Relaxed structures from a DFT study of Ag on Al's site at the 1/2⟨110⟩ edge dislocation in Al (Fm-3m)

They can include metastable forms and reference structures, such as a clean host or a free molecule. Learned potentials proposed many of the starting structures, and made any amorphous part.

The defect in the dipole's cell (AgAl743), relaxed in PBEsol with the first 504 atoms held:
744
Lattice="44.2214 0 0 0.0733 27.8419 2.4589 0 0 9.8355" pbc="T T T"
Al 5.705 1.381 0.748
Al 17.616 1.38 0.744
Al 8.663 1.494 0.717
Al 11.652 1.538 0.703
Al 14.649 1.497 0.713
Al 41.128 0.952 0.814
Al 44.054 1.094 0.795
Al 2.763 1.239 0.775
Al 20.571 1.227 0.774
Al 29.549 7.71 0.784
Al 32.38 7.662 0.786
Al 35.214 7.672 0.785
Al 38.047 7.735 0.78
Al 26.724 7.805 0.781
Al 40.875 7.838 0.775
Al 23.913 7.932 0.781
Al 43.688 7.966 0.775
Al 2.254 8.104 0.787
Al 21.132 8.079 0.795
Al 18.395 8.247 0.841
Al 4.997 8.258 0.827
Al 7.69 8.405 0.917
Al 15.707 8.394 0.939
Al 10.361 8.413 1.019
Al 13.035 8.398 1.031
Al 7.086 3.719 1.524
Al 16.238 3.718 1.517
Al 10.112 3.793 1.476
Al 13.195 3.79 1.47
Al 39.597 3.172 1.621
Al 42.499 3.298 1.605
Al 1.188 3.435 1.587
Al 22.164 3.411 1.589
Al 4.118 3.578 1.564
Al 19.221 3.568 1.561
Al 30.992 10.008 1.591
Al 33.796 9.988 1.591
Al 36.602 10.023 1.591
Al 28.193 10.083 1.593
Al 39.405 10.11 1.591
Al 25.406 10.202 1.598
Al 42.198 10.234 1.595
Al 0.751 10.38 1.605
Al 22.637 10.352 1.61
Al 3.505 10.539 1.625
Al 19.889 10.521 1.634
Al 41.995 17.297 1.618
Al 0.529 17.454 1.637
Al 3.306 17.599 1.646
Al 6.101 17.719 1.649
Al 17.312 17.719 1.646
Al 8.904 17.8 1.65
Al 11.71 17.828 1.65
Al 14.514 17.8 1.649
Al 6.241 10.697 1.658
Al 17.155 10.689 1.668
Al 8.977 10.79 1.696
Al 11.7 10.8 1.716
Al 14.421 10.78 1.704
Al 11.655 6.036 2.095
Al 8.524 6.027 2.199
Al 14.783 6.018 2.173
Al 5.454 5.922 2.335
Al 17.883 5.912 2.322
Al 32.364 5.342 2.441
Al 29.497 5.393 2.436
Al 35.23 5.352 2.439
Al 38.097 5.42 2.431
Al 26.625 5.492 2.425
Al 40.967 5.527 2.42
Al 23.745 5.62 2.411
Al 43.842 5.652 2.407
Al 2.512 5.784 2.388
Al 20.845 5.761 2.386
Al 37.968 12.394 2.403
Al 40.745 12.508 2.413
Al 43.51 12.657 2.426
Al 2.047 12.819 2.445
Al 21.346 12.799 2.448
Al 1.468 26.739 2.443
Al 4.394 26.88 2.424
Al 19.069 26.879 2.423
Al 7.321 27.003 2.404
Al 16.133 27.007 2.401
Al 4.802 12.976 2.467
Al 18.598 12.964 2.473
Al 7.563 13.094 2.491
Al 10.326 13.146 2.512
Al 13.083 13.143 2.515
Al 15.841 13.085 2.497
Al 43.249 19.729 2.456
Al 1.818 19.867 2.466
Al 4.633 19.992 2.464
Al 18.784 19.995 2.46
Al 7.463 20.091 2.46
Al 10.297 20.148 2.455
Al 13.13 20.15 2.454
Al 15.961 20.096 2.456
Al 42.76 26.595 2.463
Al 1.297 1.166 3.244
Al 4.233 1.311 3.221
Al 19.095 1.305 3.219
Al 7.181 1.444 3.191
Al 16.135 1.446 3.186
Al 10.153 1.526 3.166
Al 13.155 1.528 3.164
Al 30.964 7.679 3.245
Al 33.797 7.66 3.245
Al 36.631 7.697 3.241
Al 28.135 7.753 3.241
Al 39.463 7.782 3.236
Al 25.316 7.866 3.239
Al 42.284 7.9 3.233
Al 0.865 8.034 3.237
Al 22.517 8.003 3.244
Al 42.077 14.936 3.246
Al 39.665 0.886 3.283
Al 42.591 1.023 3.263
Al 3.632 8.179 3.261
Al 19.757 8.16 3.271
Al 6.349 8.34 3.325
Al 17.047 8.333 3.343
Al 0.611 15.098 3.266
Al 20.027 15.244 3.281
Al 3.373 15.255 3.282
Al 6.145 15.385 3.292
Al 17.263 15.379 3.293
Al 8.927 15.467 3.3
Al 11.709 15.494 3.305
Al 14.488 15.464 3.302
Al 0.233 22.114 3.297
Al 3.112 22.243 3.283
Al 5.983 22.359 3.272
Al 8.851 22.444 3.263
Al 14.583 22.448 3.261
Al 17.453 22.364 3.269
Al 11.717 22.477 3.258
Al 9.027 8.428 3.433
Al 11.697 8.394 3.499
Al 14.37 8.41 3.452
Al 11.652 3.796 3.923
Al 2.65 3.506 4.036
Al 20.697 3.488 4.035
Al 17.735 3.647 4
Al 5.596 3.651 4.005
Al 8.59 3.769 3.958
Al 14.726 3.768 3.95
Al 32.394 9.991 4.05
Al 35.199 9.999 4.049
Al 38.005 10.061 4.05
Al 38.147 3.118 4.088
Al 41.047 3.233 4.072
Al 23.627 3.337 4.059
Al 43.952 3.366 4.055
Al 29.592 10.04 4.051
Al 26.798 10.138 4.054
Al 40.803 10.168 4.051
Al 24.019 10.274 4.062
Al 43.587 10.305 4.057
Al 21.261 10.434 4.079
Al 2.13 10.458 4.072
Al 4.874 10.62 4.099
Al 18.521 10.609 4.109
Al 15.787 10.747 4.146
Al 7.609 10.757 4.136
Al 43.371 17.377 4.088
Al 1.915 17.529 4.102
Al 4.702 17.663 4.107
Al 18.706 17.662 4.103
Al 7.502 17.765 4.108
Al 10.307 17.821 4.109
Al 13.113 17.821 4.108
Al 15.914 17.766 4.107
Al 42.873 24.327 4.119
Al 1.567 24.467 4.101
Al 4.472 24.598 4.084
Al 18.979 24.6 4.082
Al 7.372 24.71 4.068
Al 16.072 24.715 4.065
Al 10.271 24.779 4.057
Al 13.17 24.782 4.056
Al 10.341 10.801 4.169
Al 13.059 10.794 4.173
Al 10.096 6.039 4.586
Al 13.213 6.032 4.57
Al 6.968 5.985 4.738
Al 16.353 5.978 4.715
Al 19.376 5.836 4.822
Al 3.973 5.853 4.828
Al 11.724 27.094 4.846
Al 33.797 5.339 4.899
Al 28.062 5.438 4.89
Al 30.931 5.361 4.898
Al 36.663 5.38 4.894
Al 39.532 5.47 4.885
Al 25.187 5.554 4.878
Al 42.403 5.588 4.873
Al 1.063 5.718 4.858
Al 22.299 5.689 4.859
Al 39.358 12.445 4.867
Al 42.129 12.58 4.878
Al 0.669 12.738 4.894
Al 22.72 12.714 4.894
Al 3.424 12.899 4.914
Al 19.973 12.884 4.919
Al 6.181 13.042 4.938
Al 17.221 13.032 4.944
Al 41.868 19.656 4.902
Al 0.419 19.799 4.922
Al 3.223 19.931 4.925
Al 6.047 20.046 4.921
Al 17.374 20.05 4.917
Al 8.88 20.126 4.916
Al 14.546 20.129 4.914
Al 11.713 20.156 4.913
Al 41.292 26.522 4.933
Al 44.226 26.667 4.911
Al 2.931 26.811 4.892
Al 5.857 26.946 4.872
Al 17.601 26.947 4.871
Al 8.787 27.05 4.854
Al 14.664 27.054 4.852
Al 8.945 13.128 4.961
Al 14.462 13.121 4.967
Al 11.705 13.151 4.976
Al 8.663 1.494 5.635
Al 11.652 1.538 5.621
Al 14.649 1.497 5.631
Al 41.128 0.952 5.732
Al 44.054 1.094 5.713
Al 2.763 1.239 5.692
Al 20.571 1.227 5.692
Al 5.705 1.381 5.666
Al 17.616 1.38 5.662
Al 29.549 7.71 5.702
Al 32.38 7.662 5.704
Al 35.214 7.672 5.702
Al 38.047 7.735 5.698
Al 26.724 7.805 5.698
Al 40.875 7.838 5.693
Al 23.913 7.932 5.698
Al 43.688 7.966 5.693
Al 2.254 8.104 5.704
Al 21.132 8.079 5.712
Al 4.997 8.258 5.745
Al 40.7 14.858 5.694
Al 43.454 15.017 5.716
Al 1.99 15.178 5.734
Al 21.405 15.164 5.73
Al 4.758 15.325 5.746
Al 18.647 15.317 5.747
Al 1.674 22.179 5.749
Al 4.548 22.304 5.736
Al 18.89 22.308 5.734
Al 7.418 22.407 5.726
Al 16.018 22.412 5.723
Al 10.284 22.468 5.719
Al 13.15 22.47 5.718
Al 18.395 8.247 5.759
Al 7.69 8.405 5.835
Al 7.536 15.433 5.756
Al 15.876 15.428 5.757
Al 10.318 15.488 5.762
Al 13.099 15.486 5.763
Al 43.008 22.048 5.767
Al 10.361 8.413 5.937
Al 13.035 8.397 5.948
Al 15.707 8.394 5.856
Al 7.086 3.719 6.442
Al 16.238 3.718 6.435
Al 10.112 3.792 6.393
Al 13.195 3.789 6.388
Al 39.597 3.172 6.539
Al 42.499 3.298 6.522
Al 1.188 3.435 6.505
Al 22.164 3.411 6.507
Al 4.118 3.578 6.481
Al 19.221 3.568 6.479
Al 30.992 10.008 6.509
Al 33.796 9.988 6.508
Al 36.602 10.023 6.508
Al 28.193 10.083 6.511
Al 39.405 10.11 6.509
Al 25.406 10.202 6.516
Al 42.198 10.234 6.512
Al 0.751 10.38 6.522
Al 22.637 10.352 6.528
Al 3.505 10.539 6.543
Al 41.995 17.297 6.536
Al 5.922 24.658 6.534
Al 17.525 24.662 6.532
Al 8.822 24.752 6.52
Al 11.72 24.79 6.514
Al 14.621 24.756 6.518
Al 19.889 10.521 6.552
Al 6.241 10.697 6.576
Al 17.155 10.689 6.586
Al 8.977 10.79 6.614
Al 11.7 10.8 6.634
Al 14.421 10.78 6.622
Al 0.529 17.454 6.555
Al 3.306 17.599 6.564
Al 6.101 17.719 6.567
Al 17.312 17.719 6.564
Al 8.904 17.8 6.567
Al 11.71 17.828 6.567
Al 14.514 17.8 6.566
Al 0.112 24.398 6.568
Al 3.02 24.534 6.551
Al 11.655 6.036 7.013
Al 8.525 6.027 7.116
Al 14.782 6.018 7.09
Al 17.883 5.912 7.24
Al 38.097 5.42 7.349
Al 26.625 5.492 7.343
Al 40.967 5.527 7.338
Al 23.745 5.62 7.328
Al 43.842 5.652 7.325
Al 2.512 5.784 7.306
Al 20.845 5.761 7.304
Al 5.454 5.922 7.253
Al 37.968 12.394 7.321
Al 40.745 12.508 7.331
Al 43.51 12.657 7.344
Al 4.394 26.88 7.342
Al 19.069 26.879 7.341
Al 7.321 27.003 7.321
Al 16.133 27.007 7.319
Al 10.255 27.081 7.307
Al 13.195 27.084 7.307
Al 32.364 5.342 7.358
Al 29.497 5.393 7.354
Al 35.23 5.352 7.356
Al 2.047 12.819 7.362
Al 21.346 12.799 7.365
Al 4.802 12.976 7.385
Al 18.598 12.964 7.391
Al 7.563 13.094 7.408
Al 10.326 13.146 7.43
Al 13.083 13.143 7.433
Al 15.841 13.085 7.415
Al 43.249 19.729 7.374
Al 1.818 19.867 7.383
Al 4.633 19.992 7.382
Al 18.784 19.995 7.377
Al 7.463 20.091 7.377
Al 10.297 20.148 7.373
Al 13.13 20.15 7.372
Al 15.961 20.096 7.374
Al 42.76 26.595 7.38
Al 1.468 26.739 7.361
Al 4.233 1.311 8.139
Al 19.095 1.305 8.136
Al 7.181 1.444 8.108
Al 16.135 1.446 8.104
Al 10.153 1.526 8.083
Al 13.154 1.528 8.081
Al 39.665 0.886 8.2
Al 42.591 1.023 8.18
Al 1.297 1.166 8.161
Al 30.964 7.68 8.162
Al 33.797 7.66 8.162
Al 36.631 7.697 8.159
Al 28.135 7.753 8.158
Al 39.463 7.782 8.153
Al 25.316 7.866 8.156
Al 42.284 7.9 8.15
Al 0.865 8.034 8.155
Al 22.518 8.003 8.161
Al 3.632 8.179 8.178
Al 19.757 8.159 8.188
Al 6.349 8.34 8.242
Al 42.077 14.936 8.164
Al 0.611 15.098 8.184
Al 20.027 15.244 8.198
Al 3.373 15.255 8.199
Al 6.145 15.385 8.21
Al 17.263 15.379 8.211
Al 8.927 15.467 8.218
Al 11.709 15.494 8.223
Al 14.488 15.464 8.22
Al 0.233 22.114 8.215
Al 3.112 22.243 8.201
Al 5.983 22.359 8.19
Al 8.851 22.444 8.18
Al 14.583 22.448 8.178
Al 17.453 22.364 8.187
Al 11.717 22.477 8.176
Al 17.047 8.334 8.26
Al 9.026 8.428 8.35
Al 11.697 8.394 8.416
Al 14.37 8.41 8.369
Al 11.652 3.796 8.841
Al 17.735 3.647 8.917
Al 5.597 3.651 8.922
Al 8.59 3.769 8.875
Al 14.726 3.768 8.867
Al 38.147 3.118 9.005
Al 41.047 3.233 8.989
Al 23.627 3.337 8.976
Al 43.952 3.366 8.972
Al 2.649 3.506 8.953
Al 20.697 3.488 8.953
Al 29.592 10.04 8.968
Al 32.394 9.991 8.967
Al 35.199 9.999 8.967
Al 26.798 10.138 8.971
Al 38.005 10.061 8.967
Al 40.803 10.168 8.969
Al 24.019 10.274 8.979
Al 43.587 10.305 8.975
Al 21.261 10.434 8.996
Al 2.13 10.458 8.99
Al 4.874 10.62 9.017
Al 18.522 10.609 9.026
Al 43.371 17.377 9.005
Al 1.915 17.529 9.019
Al 4.702 17.663 9.024
Al 18.706 17.662 9.021
Al 7.502 17.765 9.025
Al 10.307 17.821 9.026
Al 13.113 17.821 9.025
Al 15.914 17.766 9.024
Al 42.874 24.327 9.037
Al 1.567 24.467 9.018
Al 4.472 24.598 9.001
Al 18.979 24.6 8.999
Al 7.372 24.71 8.985
Al 16.072 24.715 8.983
Al 10.271 24.779 8.975
Al 13.17 24.782 8.974
Al 15.787 10.747 9.063
Al 7.609 10.757 9.053
Al 10.341 10.801 9.086
Al 13.059 10.794 9.09
Al 10.095 6.039 9.503
Al 13.213 6.032 9.488
Al 16.352 5.978 9.631
Al 19.376 5.836 9.739
Al 3.973 5.853 9.745
Al 6.968 5.985 9.654
Al 33.797 5.339 9.816
Al 28.062 5.438 9.807
Al 30.931 5.361 9.815
Al 36.663 5.38 9.811
Al 39.532 5.47 9.802
Al 25.187 5.554 9.795
Al 42.403 5.588 9.79
Al 1.063 5.718 9.775
Al 22.299 5.689 9.777
Al 39.358 12.445 9.784
Al 42.129 12.58 9.795
Al 0.669 12.738 9.811
Al 22.72 12.714 9.812
Al 3.424 12.899 9.832
Al 19.973 12.884 9.837
Al 41.868 19.656 9.819
Al 0.419 19.799 9.839
Al 3.223 19.932 9.842
Al 6.047 20.046 9.838
Al 17.374 20.05 9.834
Al 8.88 20.126 9.833
Al 14.546 20.129 9.831
Al 11.713 20.156 9.83
Al 44.226 26.667 9.828
Al 2.931 26.811 9.81
Al 5.857 26.946 9.79
Al 17.601 26.948 9.788
Al 8.787 27.05 9.771
Al 11.724 27.094 9.764
Al 14.664 27.054 9.77
Al 6.181 13.042 9.855
Al 17.221 13.032 9.861
Al 8.945 13.128 9.878
Al 14.462 13.122 9.884
Al 11.705 13.151 9.893
Al 41.292 26.522 9.85
Al 40.7 14.858 10.611
Al 43.454 15.017 10.633
Al 21.405 15.164 10.648
Al 7.418 22.407 10.643
Al 16.018 22.412 10.64
Al 10.284 22.468 10.636
Al 13.15 22.47 10.635
Al 1.99 15.178 10.651
Al 4.758 15.325 10.664
Al 18.647 15.317 10.664
Al 7.536 15.433 10.673
Al 15.876 15.428 10.674
Al 10.318 15.488 10.68
Al 13.099 15.486 10.681
Al 43.008 22.048 10.684
Al 1.674 22.179 10.666
Al 4.548 22.304 10.654
Al 18.89 22.308 10.651
Al 17.525 24.662 11.449
Al 8.822 24.751 11.437
Al 11.72 24.79 11.431
Al 14.621 24.756 11.435
Al 0.112 24.398 11.485
Al 3.02 24.534 11.468
Al 5.922 24.658 11.452
Al 10.255 27.081 12.225
Al 13.195 27.084 12.224
Al 32.331 0.722 0.85
Al 35.268 0.737 0.849
Al 29.395 0.791 0.836
Al 38.203 0.828 0.835
Al 26.453 0.921 0.819
Al 23.516 1.07 0.797
Al 31.076 17.042 1.535
Al 33.8 17.004 1.527
Al 33.799 3.025 1.643
Al 27.996 3.138 1.626
Al 30.899 3.051 1.637
Al 36.698 3.072 1.637
Al 25.084 3.267 1.61
Al 36.525 17.026 1.553
Al 28.347 17.112 1.566
Al 39.259 17.135 1.589
Al 25.612 17.274 1.597
Al 22.863 17.443 1.625
Al 20.096 17.595 1.641
Al 32.47 19.403 2.212
Al 35.138 19.382 2.246
Al 29.796 19.448 2.272
Al 37.805 19.421 2.345
Al 32.405 12.326 2.393
Al 35.187 12.331 2.396
Al 29.627 12.376 2.398
Al 26.855 12.483 2.408
Al 24.096 12.632 2.425
Al 27.103 19.546 2.38
Al 40.5 19.578 2.423
Al 24.37 19.718 2.436
Al 22.006 26.728 2.443
Al 21.591 19.865 2.456
Al 30.885 26.291 2.524
Al 33.882 26.27 2.534
Al 36.872 26.336 2.524
Al 27.899 26.427 2.498
Al 39.821 26.452 2.488
Al 24.949 26.571 2.468
Al 22.045 1.148 3.245
Al 31.039 14.689 3.188
Al 33.796 14.663 3.184
Al 36.559 14.692 3.202
Al 28.281 14.77 3.21
Al 39.322 14.788 3.224
Al 25.528 14.913 3.233
Al 33.802 0.72 3.312
Al 30.862 0.751 3.304
Al 36.735 0.775 3.302
Al 27.923 0.852 3.286
Al 24.986 0.993 3.267
Al 22.78 15.081 3.259
Al 26.145 21.96 3.331
Al 41.553 21.98 3.325
Al 23.214 22.108 3.297
Al 20.328 22.245 3.28
Al 38.582 21.844 3.401
Al 29.209 21.844 3.469
Al 32.333 21.776 3.574
Al 35.48 21.769 3.569
Al 32.44 17.018 3.986
Al 35.16 17.008 3.997
Al 29.713 17.065 4.007
Al 37.894 17.068 4.031
Al 26.98 17.191 4.04
Al 32.35 3.028 4.101
Al 35.249 3.041 4.1
Al 29.448 3.088 4.092
Al 26.541 3.199 4.077
Al 40.626 17.215 4.064
Al 24.241 17.362 4.07
Al 21.484 17.522 4.093
Al 39.933 24.183 4.148
Al 24.824 24.308 4.121
Al 21.892 24.461 4.1
Al 30.826 24.043 4.234
Al 33.896 24.009 4.225
Al 36.959 24.058 4.201
Al 27.794 24.151 4.154
Al 31.124 19.415 4.688
Al 33.8 19.41 4.671
Al 36.469 19.38 4.752
Al 28.452 19.475 4.794
Al 31.015 12.346 4.855
Al 33.795 12.321 4.853
Al 28.24 12.424 4.862
Al 36.578 12.355 4.859
Al 25.473 12.553 4.874
Al 39.146 19.495 4.85
Al 25.744 19.637 4.872
Al 22.986 19.794 4.907
Al 20.191 19.932 4.918
Al 26.425 26.491 4.941
Al 23.476 26.649 4.914
Al 20.538 26.804 4.892
Al 32.387 26.28 4.994
Al 35.381 26.291 4.99
Al 29.391 26.355 4.97
Al 38.349 26.388 4.966
Al 32.417 14.668 5.643
Al 26.454 0.919 5.736
Al 23.515 1.07 5.715
Al 29.66 14.724 5.656
Al 35.176 14.67 5.65
Al 37.941 14.732 5.672
Al 26.902 14.834 5.678
Al 24.153 14.995 5.704
Al 21.767 22.178 5.746
Al 32.33 0.723 5.772
Al 35.269 0.738 5.769
Al 29.391 0.795 5.758
Al 38.201 0.825 5.752
Al 27.619 21.886 5.827
Al 40.079 21.911 5.813
Al 24.666 22.036 5.767
Al 37.045 21.794 5.937
Al 30.78 21.793 6.012
Al 33.905 21.776 6.049
Al 33.796 17.014 6.446
Al 27.994 3.139 6.544
Al 25.085 3.266 6.527
Al 31.077 17.033 6.454
Al 36.524 17.027 6.471
Al 28.342 17.112 6.485
Al 39.258 17.136 6.507
Al 25.609 17.274 6.514
Al 22.863 17.442 6.542
Al 20.434 24.532 6.549
Al 30.9 3.05 6.558
Al 33.8 3.025 6.561
Al 36.698 3.073 6.553
Al 20.097 17.595 6.558
Al 29.285 24.076 6.645
Al 38.451 24.114 6.632
Al 26.295 24.231 6.596
Al 41.408 24.256 6.591
Al 23.353 24.386 6.569
Al 32.36 24.015 6.704
Al 35.433 24.022 6.675
Al 32.452 19.433 7.129
Al 29.784 19.412 7.204
Al 35.126 19.39 7.156
Al 32.405 12.326 7.312
Al 35.186 12.331 7.314
Al 29.626 12.378 7.316
Al 26.854 12.482 7.326
Al 24.095 12.631 7.342
Al 37.799 19.422 7.263
Al 27.093 19.545 7.297
Al 40.498 19.579 7.341
Al 24.363 19.715 7.352
Al 21.59 19.864 7.373
Al 30.881 26.312 7.436
Al 36.865 26.331 7.439
Al 27.907 26.418 7.413
Al 39.821 26.452 7.407
Al 24.95 26.571 7.385
Al 22.007 26.727 7.362
Al 33.884 26.273 7.459
Al 31.039 14.687 8.107
Al 33.795 14.666 8.102
Al 36.557 14.694 8.119
Al 28.28 14.771 8.126
Al 39.321 14.788 8.142
Al 25.525 14.909 8.15
Al 30.861 0.741 8.225
Al 33.798 0.717 8.23
Al 36.738 0.777 8.221
Al 27.924 0.853 8.206
Al 24.984 0.994 8.184
Al 22.044 1.148 8.163
Al 22.779 15.079 8.176
Al 26.129 21.957 8.248
Al 41.554 21.98 8.241
Al 23.211 22.108 8.213
Al 20.327 22.245 8.199
Al 29.125 21.813 8.341
Al 38.578 21.845 8.323
Al 32.378 21.789 8.531
Al 35.478 21.771 8.464
Al 32.436 17.023 8.906
Al 35.155 17.014 8.912
Al 29.712 17.059 8.929
Al 37.89 17.07 8.947
Al 32.349 3.029 9.019
Al 35.248 3.04 9.018
Al 29.45 3.088 9.01
Al 26.541 3.199 8.994
Al 26.973 17.181 8.957
Al 40.625 17.215 8.982
Al 24.236 17.357 8.989
Al 21.482 17.521 9.01
Al 24.823 24.308 9.039
Al 21.891 24.46 9.017
Al 30.797 24.041 9.101
Al 36.948 24.055 9.113
Al 27.774 24.153 9.075
Al 39.935 24.183 9.067
Al 33.918 24.015 9.165
Al 31.117 19.437 9.621
Al 33.793 19.414 9.589
Al 28.429 19.442 9.709
Al 36.462 19.384 9.668
Al 31.015 12.344 9.772
Al 33.795 12.323 9.77
Al 28.24 12.424 9.78
Al 36.578 12.355 9.777
Al 25.473 12.553 9.792
Al 39.144 19.496 9.766
Al 25.73 19.631 9.788
Al 22.98 19.792 9.825
Al 20.19 19.932 9.836
Al 23.478 26.649 9.832
Al 20.537 26.805 9.81
Al 29.389 26.349 9.889
Al 32.375 26.263 9.911
Al 35.382 26.296 9.915
Al 38.346 26.386 9.881
Al 26.425 26.495 9.858
Al 29.661 14.721 10.575
Al 32.416 14.669 10.559
Al 35.176 14.67 10.566
Al 37.94 14.732 10.589
Al 26.903 14.836 10.598
Al 24.153 14.994 10.624
Al 27.612 21.875 10.748
Al 40.082 21.911 10.73
Al 24.662 22.035 10.685
Al 21.766 22.178 10.664
Ag 30.659 21.866 10.822
Al 37.036 21.795 10.855
Al 33.947 21.764 10.994
Al 38.447 24.112 11.546
Al 26.302 24.228 11.515
Al 41.409 24.256 11.509
Al 23.353 24.386 11.486
Al 20.434 24.532 11.467
Al 32.344 23.988 11.598
Al 35.447 24.028 11.61
Al 29.274 24.095 11.568
